Relaxed structures: Rh(001) on Li2CO3(001) (zabuyelite structure)

The metal film is strained to fit the substrate, and the learned potential PET-MAD placed it. DFT then relaxed the substrate's upper half and the film's two nearest planes, with the rest of the film rigid.

The interface (20 C, 40 Li, 60 O and 60 Rh atoms), relaxed in r2SCAN+rVV10:
180
Lattice="7.1324 4.2592 0 -9.9249 8.5185 0 0 0 28.3081" pbc="T T F"
Li -1.66 2.327 5.521
Li 3.178 2.327 5.521
O -2.336 4.049 5.5
O 2.502 4.049 5.5
Li -4.203 6.586 5.521
Li 0.635 6.586 5.521
O -4.88 8.308 5.5
O -0.042 8.308 5.5
Li -1.909 10.845 5.521
O -2.585 12.568 5.5
C 0.791 0.899 5.733
O 0.15 2.004 5.687
C -1.753 5.158 5.733
C 3.085 5.158 5.733
O -7.231 6.263 5.687
O -2.393 6.263 5.687
O 2.445 6.263 5.687
C -4.296 9.418 5.733
C 0.542 9.418 5.733
O -4.937 10.522 5.687
O -5.324 5.168 6.04
O -0.486 5.168 6.04
O 4.351 5.168 6.04
O -7.868 9.427 6.04
O -3.03 9.427 6.04
Li -4.075 3.711 6.153
Li 0.763 3.711 6.153
Li 5.601 3.711 6.153
Li -6.618 7.97 6.153
Li -1.78 7.97 6.153
Li -5.063 5.33 8.017
Li -0.225 5.331 8.017
Li 4.613 5.331 8.017
Li -7.607 9.59 8.017
Li -2.769 9.59 8.017
O -3.791 3.892 8.146
O 1.046 3.892 8.146
O 5.884 3.892 8.146
O -6.335 8.151 8.146
O -1.497 8.151 8.146
O -1.883 2.788 8.451
O 2.955 2.789 8.451
C -2.542 3.88 8.468
C 2.296 3.88 8.468
O -4.427 7.048 8.451
O 0.411 7.048 8.451
C -5.085 8.139 8.468
C -0.247 8.139 8.468
O -2.132 11.307 8.451
C -2.791 12.398 8.468
O 0.584 0.723 8.811
O -1.959 4.982 8.811
O 2.879 4.982 8.811
O -4.503 9.242 8.811
O 0.335 9.242 8.811
Li -0.082 2.534 8.936
Li -7.464 6.793 8.936
Li -2.626 6.793 8.936
Li 2.212 6.793 8.936
Li -5.169 11.053 8.936
Li 0.939 0.863 10.767
Li -1.591 5.149 10.772
Li 3.237 5.142 10.764
Li -4.136 9.397 10.77
Li 0.705 9.419 10.756
O 0.287 2.67 10.928
O 2.578 6.947 10.887
O -7.135 6.962 10.905
O -2.258 6.96 10.885
O -4.776 11.219 10.914
C -3.966 3.792 11.216
O -4.614 4.888 11.203
O 0.217 4.872 11.243
C -6.539 8.06 11.238
C -1.672 8.065 11.217
O -2.331 9.155 11.23
C 0.871 3.779 11.251
C 5.693 3.806 11.306
O 5.016 4.885 11.313
O -7.186 9.158 11.251
O -0.42 8.053 11.531
O -2.719 3.774 11.552
O 2.122 3.772 11.578
O -5.288 8.039 11.557
Li -1.456 2.34 11.71
Li 3.4 2.333 11.7
Li -4.001 6.603 11.665
Li 0.839 6.604 11.655
Li -1.733 10.863 11.728
O -2.998 12.335 11.7
Li -2.43 3.988 13.523
Li 2.432 4.032 13.542
Li -5.018 8.216 13.549
Li -0.092 8.273 13.507
O -3.708 6.796 13.624
O 1.154 6.789 13.62
O -1.172 2.513 13.709
O 3.665 2.561 13.704
O -1.465 11.011 13.704
Li -2.702 12.471 13.739
O -1.787 5.693 13.874
O -6.62 5.758 13.946
C -2.436 6.793 13.887
O -4.358 9.95 13.932
O 3.073 5.727 14.008
C -7.332 6.817 13.974
C 2.408 6.82 13.952
C 0.04 2.537 14.136
O -1.839 7.894 14.137
C -5.025 11.015 14.07
O 0.699 3.62 14.204
O -4.162 3.683 14.197
Li 0.015 5.413 14.243
O -6.804 7.956 14.248
Li -4.823 5.428 14.325
Li -2.558 9.589 14.336
O 0.589 1.41 14.502
Li 4.853 5.399 14.458
Li -7.422 9.72 14.514
O 5.476 3.57 14.553
Rh 0.257 1.244 16.888
Rh 5.65 3.496 16.855
Rh -1.751 2.945 17.008
Rh 1.976 3.239 16.994
Rh -3.732 4.638 16.986
Rh -0.033 4.925 17.034
Rh 3.656 5.229 17.012
Rh -5.697 6.343 17.01
Rh -2.011 6.626 16.99
Rh 1.659 6.907 17.013
Rh -7.682 8.043 16.992
Rh -3.997 8.343 16.999
Rh -0.299 8.628 16.993
Rh -5.988 10.032 17.031
Rh -2.276 10.317 17.032
Rh 5.534 5.347 18.844
Rh -2.422 12.185 18.848
Rh 2.087 1.379 18.875
Rh 0.104 3.064 18.876
Rh 3.813 3.371 18.869
Rh -1.882 4.786 18.884
Rh 1.816 5.067 18.897
Rh -3.864 6.483 18.874
Rh -0.166 6.776 18.888
Rh 3.538 7.052 18.886
Rh -5.846 8.196 18.89
Rh -2.151 8.476 18.881
Rh 1.55 8.763 18.883
Rh -4.127 10.197 18.874
Rh -0.435 10.467 18.889
Rh 0.24 1.237 20.817
Rh -1.745 2.94 20.817
Rh 1.956 3.224 20.817
Rh 5.657 3.508 20.817
Rh -3.73 4.644 20.817
Rh -0.029 4.928 20.817
Rh 3.672 5.212 20.817
Rh -5.715 6.348 20.817
Rh -2.014 6.632 20.817
Rh 1.687 6.916 20.817
Rh -7.7 8.051 20.817
Rh -3.999 8.335 20.817
Rh -0.298 8.619 20.817
Rh -5.984 10.039 20.817
Rh -2.283 10.323 20.817
Rh 2.09 1.379 22.711
Rh 0.105 3.082 22.711
Rh 3.806 3.366 22.711
Rh -1.88 4.786 22.711
Rh 1.821 5.07 22.711
Rh 5.522 5.354 22.711
Rh -3.865 6.49 22.711
Rh -0.164 6.774 22.711
Rh 3.537 7.058 22.711
Rh -5.85 8.193 22.711
Rh -2.149 8.477 22.711
Rh 1.552 8.761 22.711
Rh -4.134 10.181 22.711
Rh -0.433 10.465 22.711
Rh -2.418 12.169 22.711

The substrate's slab alone (20 C, 40 Li and 60 O atoms), relaxed in r2SCAN+rVV10:
120
Lattice="7.1324 4.2592 0 -9.9249 8.5185 0 0 0 28.3081" pbc="T T F"
Li -1.66 2.327 5.521
Li 3.178 2.327 5.521
O -2.336 4.049 5.5
O 2.502 4.049 5.5
Li -4.203 6.586 5.521
Li 0.635 6.586 5.521
O -4.88 8.308 5.5
O -0.042 8.308 5.5
Li -1.909 10.845 5.521
O -2.585 12.568 5.5
C 0.791 0.899 5.733
O 0.15 2.004 5.687
C -1.753 5.158 5.733
C 3.085 5.158 5.733
O -7.231 6.263 5.687
O -2.393 6.263 5.687
O 2.445 6.263 5.687
C -4.296 9.418 5.733
C 0.542 9.418 5.733
O -4.937 10.522 5.687
O -5.324 5.168 6.04
O -0.486 5.168 6.04
O 4.351 5.168 6.04
O -7.868 9.427 6.04
O -3.03 9.427 6.04
Li -4.075 3.711 6.153
Li 0.763 3.711 6.153
Li 5.601 3.711 6.153
Li -6.618 7.97 6.153
Li -1.78 7.97 6.153
Li -5.063 5.33 8.017
Li -0.225 5.331 8.017
Li 4.613 5.331 8.017
Li -7.607 9.59 8.017
Li -2.769 9.59 8.017
O -3.791 3.892 8.146
O 1.046 3.892 8.146
O 5.884 3.892 8.146
O -6.335 8.151 8.146
O -1.497 8.151 8.146
O -1.883 2.788 8.451
O 2.955 2.789 8.451
C -2.542 3.88 8.468
C 2.296 3.88 8.468
O -4.427 7.048 8.451
O 0.411 7.048 8.451
C -5.085 8.139 8.468
C -0.247 8.139 8.468
O -2.132 11.307 8.451
C -2.791 12.398 8.468
O 0.584 0.723 8.811
O -1.959 4.982 8.811
O 2.879 4.982 8.811
O -4.503 9.242 8.811
O 0.335 9.242 8.811
Li -0.082 2.534 8.936
Li -7.464 6.793 8.936
Li -2.626 6.793 8.936
Li 2.212 6.793 8.936
Li -5.169 11.053 8.936
Li 0.983 0.893 10.752
Li -1.56 5.152 10.752
Li 3.278 5.152 10.752
Li -4.104 9.411 10.752
Li 0.734 9.411 10.752
O 0.317 2.704 10.878
O -7.065 6.963 10.878
O -2.227 6.963 10.878
O 2.611 6.963 10.878
O -4.77 11.223 10.878
C -3.938 3.807 11.22
C 0.9 3.807 11.22
C 5.737 3.807 11.22
O -4.597 4.898 11.237
O 0.241 4.898 11.237
O 5.079 4.898 11.237
C -6.482 8.066 11.22
C -1.644 8.066 11.22
O -7.14 9.158 11.237
O -2.302 9.158 11.237
O -2.689 3.794 11.544
O 2.149 3.794 11.544
O -5.232 8.053 11.544
O -0.394 8.053 11.544
O -2.938 12.313 11.544
Li -1.416 2.356 11.672
Li 3.422 2.356 11.672
Li -3.959 6.615 11.672
Li 0.879 6.615 11.672
Li -1.665 10.874 11.672
Li -2.402 3.979 13.531
Li 2.436 3.979 13.531
Li -4.946 8.238 13.531
Li -0.108 8.238 13.531
Li -2.652 12.497 13.531
O -1.149 2.522 13.643
O 3.689 2.522 13.643
O -3.692 6.782 13.643
O 1.145 6.782 13.643
O -1.398 11.041 13.643
O 0.757 1.427 13.996
C 0.116 2.532 13.953
O -6.624 5.686 13.996
O -1.786 5.686 13.996
O 3.052 5.686 13.996
C -7.266 6.791 13.953
C -2.428 6.791 13.953
C 2.41 6.791 13.953
O -4.33 9.946 13.996
C -4.971 11.05 13.953
O -4.139 3.641 14.193
O 0.699 3.641 14.193
O 5.537 3.641 14.193
Li -4.815 5.364 14.166
Li 0.023 5.364 14.166
Li 4.861 5.364 14.166
O -6.683 7.9 14.193
O -1.845 7.9 14.193
Li -7.358 9.623 14.166
Li -2.52 9.623 14.166

The strained film alone (60 Rh atoms), relaxed in r2SCAN+rVV10:
60
Lattice="7.1324 4.2592 0 -9.9249 8.5185 0 0 0 28.3081" pbc="T T F"
Rh 0.288 1.178 16.453
Rh -1.697 2.882 16.453
Rh 2.003 3.166 16.453
Rh 5.704 3.45 16.453
Rh -3.682 4.585 16.453
Rh 0.018 4.869 16.453
Rh 3.719 5.153 16.453
Rh -5.667 6.289 16.453
Rh -1.967 6.573 16.453
Rh 1.734 6.857 16.453
Rh -7.652 7.993 16.453
Rh -3.952 8.277 16.453
Rh -0.251 8.561 16.453
Rh -5.937 9.98 16.453
Rh -2.236 10.265 16.453
Rh 2.135 1.319 18.333
Rh 0.15 3.023 18.333
Rh 3.851 3.307 18.333
Rh -1.835 4.727 18.333
Rh 1.866 5.011 18.333
Rh 5.567 5.295 18.333
Rh -3.82 6.43 18.333
Rh -0.119 6.714 18.333
Rh 3.582 6.998 18.333
Rh -5.805 8.134 18.333
Rh -2.104 8.418 18.333
Rh 1.597 8.702 18.333
Rh -4.089 10.122 18.333
Rh -0.388 10.406 18.333
Rh -2.373 12.109 18.333
Rh 0.284 1.178 20.267
Rh -1.701 2.882 20.267
Rh 2 3.166 20.267
Rh 5.701 3.449 20.267
Rh -3.686 4.585 20.267
Rh 0.015 4.869 20.267
Rh 3.716 5.153 20.267
Rh -5.671 6.289 20.267
Rh -1.97 6.573 20.267
Rh 1.731 6.857 20.267
Rh -7.656 7.993 20.267
Rh -3.955 8.277 20.267
Rh -0.254 8.561 20.267
Rh -5.94 9.98 20.267
Rh -2.239 10.264 20.267
Rh 2.135 1.32 22.161
Rh 0.15 3.024 22.161
Rh 3.85 3.307 22.161
Rh -1.835 4.727 22.161
Rh 1.865 5.011 22.161
Rh 5.566 5.295 22.161
Rh -3.82 6.431 22.161
Rh -0.12 6.715 22.161
Rh 3.581 6.999 22.161
Rh -5.805 8.135 22.161
Rh -2.105 8.418 22.161
Rh 1.596 8.703 22.161
Rh -4.09 10.122 22.161
Rh -0.389 10.406 22.161
Rh -2.374 12.11 22.161
